Relaxed surfaces of CsRu2As2 (I4/mmm)

Miller indices refer to the conventional cell with roughly a = 4.1 Å, c = 14.6 Å. A slab's termination, or an adsorbate's site, needn't be the most stable one. Unless it was free, the lattice is the bulk crystal's, which may come from another functional.

A (112) slab (12 As, 6 Cs and 12 Ru atoms), relaxed in r2SCAN:
30
Lattice="5.745 0 0 0 7.9184 0 0 0 31.488" pbc="T T F"
As 0 4.269 8.247
Cs 2.873 6.895 8.537
Ru 1.588 2.843 9.174
Ru 4.157 2.843 9.174
As 0 1.107 9.911
As 2.873 3.658 11.062
Ru 1.44 1.822 11.737
Ru 4.305 1.822 11.737
Cs 0 5.813 11.691
As 2.873 0.071 12.591
As 0 2.574 13.539
Ru 1.439 0.822 14.395
Ru 4.306 0.822 14.395
Cs 2.873 4.793 14.456
As 0 7.005 15.277
As 2.873 1.537 16.211
Cs 0 3.749 17.032
Ru 1.434 7.721 17.093
Ru 4.311 7.721 17.093
As 2.873 5.968 17.949
As 0 0.553 18.897
Cs 2.873 2.729 19.797
Ru 1.433 6.72 19.751
Ru 4.312 6.72 19.751
As 0 4.884 20.426
As 2.873 7.436 21.577
Ru 1.284 5.699 22.314
Ru 4.461 5.699 22.314
Cs 0 1.648 22.951
As 2.873 4.274 23.241

A (113) slab (36 As, 18 Cs and 36 Ru atoms), relaxed in r2SCAN:
90
Lattice="11.4901 0 0 2.8725 17.0898 0 0 0 27.5426" pbc="T T F"
Cs 11.49 0.58 7.748
As 2.883 5.401 8.281
As 8.607 5.403 8.285
Ru 4.456 3.835 8.957
Ru 7.034 3.836 8.958
Ru 1.284 3.86 8.99
Ru 10.206 3.861 8.991
Cs 5.744 7.925 8.965
Cs 11.491 7.926 8.97
As 2.886 2.016 9.428
As 8.604 2.016 9.428
As 8.615 13.141 9.422
As 2.874 13.222 9.427
Ru 7.024 11.615 10.162
Ru 10.208 11.615 10.158
Ru 4.452 11.665 10.159
Ru 12.786 11.665 10.154
Cs 5.856 15.591 10.453
Cs 11.378 15.592 10.452
As 2.875 9.835 10.619
As 8.615 9.795 10.643
As 5.744 4.362 10.943
As 11.491 4.356 10.991
Ru 1.432 2.434 11.332
Ru 4.305 2.449 11.345
Ru 7.185 2.449 11.346
Ru 10.058 2.434 11.332
As 11.49 0.538 11.83
Cs 2.881 6.38 11.844
As 5.745 0.578 11.885
Cs 8.609 6.367 11.856
As 11.488 12.156 12.148
As 5.747 12.151 12.157
Ru 4.313 10.245 12.542
Ru 12.924 10.251 12.537
Ru 7.179 10.242 12.556
Ru 10.055 10.247 12.551
As 5.744 8.374 13.107
As 11.492 8.377 13.09
Cs 2.874 14.194 13.057
Cs 8.617 14.177 13.063
As 2.86 2.894 13.252
As 8.63 2.894 13.252
Ru 1.43 0.994 13.748
Ru 10.061 0.994 13.748
Ru 4.315 1.033 13.795
Ru 7.174 1.033 13.795
As 5.757 16.222 14.291
As 11.478 16.223 14.29
As 2.874 10.743 14.436
Cs 5.744 4.923 14.486
Cs 11.491 4.939 14.48
As 8.616 10.739 14.452
Ru 4.305 8.871 15.001
Ru 7.184 8.866 15.006
Ru 10.053 8.869 14.992
Ru 12.929 8.875 14.987
As 2.871 6.965 15.386
As 8.619 6.96 15.395
As 11.49 1.448 15.657
As 5.745 1.489 15.713
Cs 5.737 12.737 15.699
Cs 11.498 12.75 15.687
Ru 4.312 16.668 16.197
Ru 7.186 16.683 16.211
Ru 10.049 16.683 16.211
Ru 12.923 16.668 16.197
As 2.873 14.754 16.6
As 8.617 14.76 16.552
As 5.743 9.282 16.923
As 11.493 9.322 16.9
Cs 2.761 3.525 17.089
Cs 8.729 3.525 17.091
Ru 1.594 7.501 17.38
Ru 4.166 7.451 17.384
Ru 7.321 7.452 17.388
Ru 9.9 7.502 17.384
As 2.859 0.011 18.114
As 8.631 0.011 18.114
As 5.743 5.894 18.115
As 11.492 5.976 18.121
Cs 2.874 11.192 18.578
Cs 8.617 11.19 18.572
Ru 4.161 15.281 18.585
Ru 7.334 15.256 18.553
Ru 9.901 15.256 18.552
Ru 13.074 15.281 18.584
As 5.735 13.716 19.262
As 11.5 13.714 19.257
Cs 5.745 1.447 19.794

A (215) slab (28 As, 14 Cs and 28 Ru atoms), relaxed in r2SCAN:
70
Lattice="9.783 0 0 -1.3486 16.0908 0 0 0 27.2101" pbc="T T F"
Cs 8.029 16.078 7.971
As 8.802 3.461 8.693
Ru 6.648 2.285 8.811
As 3.177 11.458 8.775
Ru 1.021 10.368 8.883
As 2.406 15.273 9.21
As 8.048 7.232 9.266
Ru 5.86 0.147 9.484
Ru 0.354 8.206 9.532
Cs 6.632 10.654 9.534
Cs 2.589 2.8 9.576
Ru 9.227 5.397 10.053
Ru 3.573 13.44 10.068
As 1.715 6.325 10.234
As 5.857 14.325 10.207
Ru 8.286 2.776 10.896
Ru 2.654 10.835 10.99
As 5.994 2.015 11.094
Cs 5.152 5.646 11.058
As 0.358 10.062 11.158
Cs -0.463 13.574 11.247
Ru 7.447 0.172 11.703
As -0.048 1.007 11.715
Ru 1.846 8.238 11.783
As 4.118 9.089 11.828
As 8.562 4.739 12.326
Ru 1.036 5.618 12.444
As 2.962 12.817 12.368
Ru 5.236 13.659 12.442
Cs 3.365 0.232 12.737
Cs 7.555 8.248 12.812
Ru 0.226 2.96 13.138
As 2.498 3.876 13.22
Ru 4.371 11.037 13.242
As 6.653 11.901 13.278
As 5.494 15.576 13.932
Ru 9.124 0.35 13.968
As 1.215 7.511 13.99
Ru 3.486 8.427 14.072
Cs 5.94 3.139 14.398
Cs 0.347 11.155 14.474
Ru 2.676 5.769 14.766
Ru 6.91 13.819 14.768
As -0.599 14.661 14.842
As 4.933 6.648 14.884
As 9.377 2.298 15.382
Ru 1.866 3.149 15.427
As 3.76 10.38 15.495
Ru 6.048 11.215 15.507
Cs 2.826 13.904 15.963
As 3.354 1.325 16.052
As 7.501 9.372 16.116
Ru 1.059 0.552 16.22
Cs 8.343 5.741 16.152
Ru 5.209 8.611 16.314
As 1.997 5.062 16.976
As 6.289 13.153 17.003
Ru 8.574 14.038 17.143
Ru 4.268 5.99 17.157
Cs 1.123 8.587 17.634
Cs 6.863 0.733 17.676
Ru 3.358 3.181 17.678
Ru 7.635 11.24 17.726
As 5.447 4.155 17.944
As -0.043 12.205 18
Ru 2.691 1.019 18.327
Ru 6.847 9.102 18.399
As -0.813 16.02 18.435
As 4.693 7.926 18.517
Cs 4.117 11.4 19.239

A (323) slab (20 As, 10 Cs and 20 Ru atoms), relaxed in r2SCAN:
50
Lattice="9.783 0 0 -0.5051 11.3339 0 0 0 26.8134" pbc="T T F"
Cs -0.363 11.25 8.214
As 9.405 7.445 8.53
Ru 3.769 10.681 8.46
As 9.367 3.566 8.554
Cs 3.354 4.687 8.947
Ru 5.743 1.152 9.133
Ru 7.288 3.043 9.466
As 3.221 8.516 9.477
As 3.318 1.076 9.727
Ru 9.045 5.53 9.798
Ru 1.028 7.907 10.301
Cs 6.694 8.942 10.515
As 6.762 5.193 10.609
Ru 2.686 10.286 10.944
As 7.261 1.203 11.024
Ru 4.879 1.119 11.586
As 0.729 5.921 11.716
As 0.434 9.82 11.737
Cs 0.818 2.228 11.865
Ru 6.584 3.277 12.079
Ru 8.253 5.577 12.532
Cs 4.175 6.796 12.672
As 4.277 3.067 12.847
As 4.094 10.471 12.938
Ru 0.197 7.845 13.109
Ru 1.828 10.154 13.704
As 7.714 7.528 13.875
As 8.036 3.598 13.966
Cs 7.633 11.203 14.141
Ru 4.061 1.088 14.281
Ru 5.73 3.388 14.734
Cs 1.713 4.437 14.949
As 1.801 0.744 15.097
As 1.591 8.179 15.076
Ru 7.434 5.546 15.227
As 5.052 5.462 15.789
Ru 9.122 7.713 15.87
As 5.551 1.472 16.205
Cs 5.114 9.057 16.298
Ru 0.997 10.092 16.513
Ru 3.268 1.135 17.016
As 8.995 5.589 17.086
Ru 5.026 3.622 17.348
As 8.587 9.483 17.337
Ru 6.57 5.513 17.68
Cs 8.96 1.978 17.867
As 2.946 3.099 18.26
As 2.403 10.554 18.284
Ru 8.04 7.318 18.353
Cs 2.388 6.749 18.599
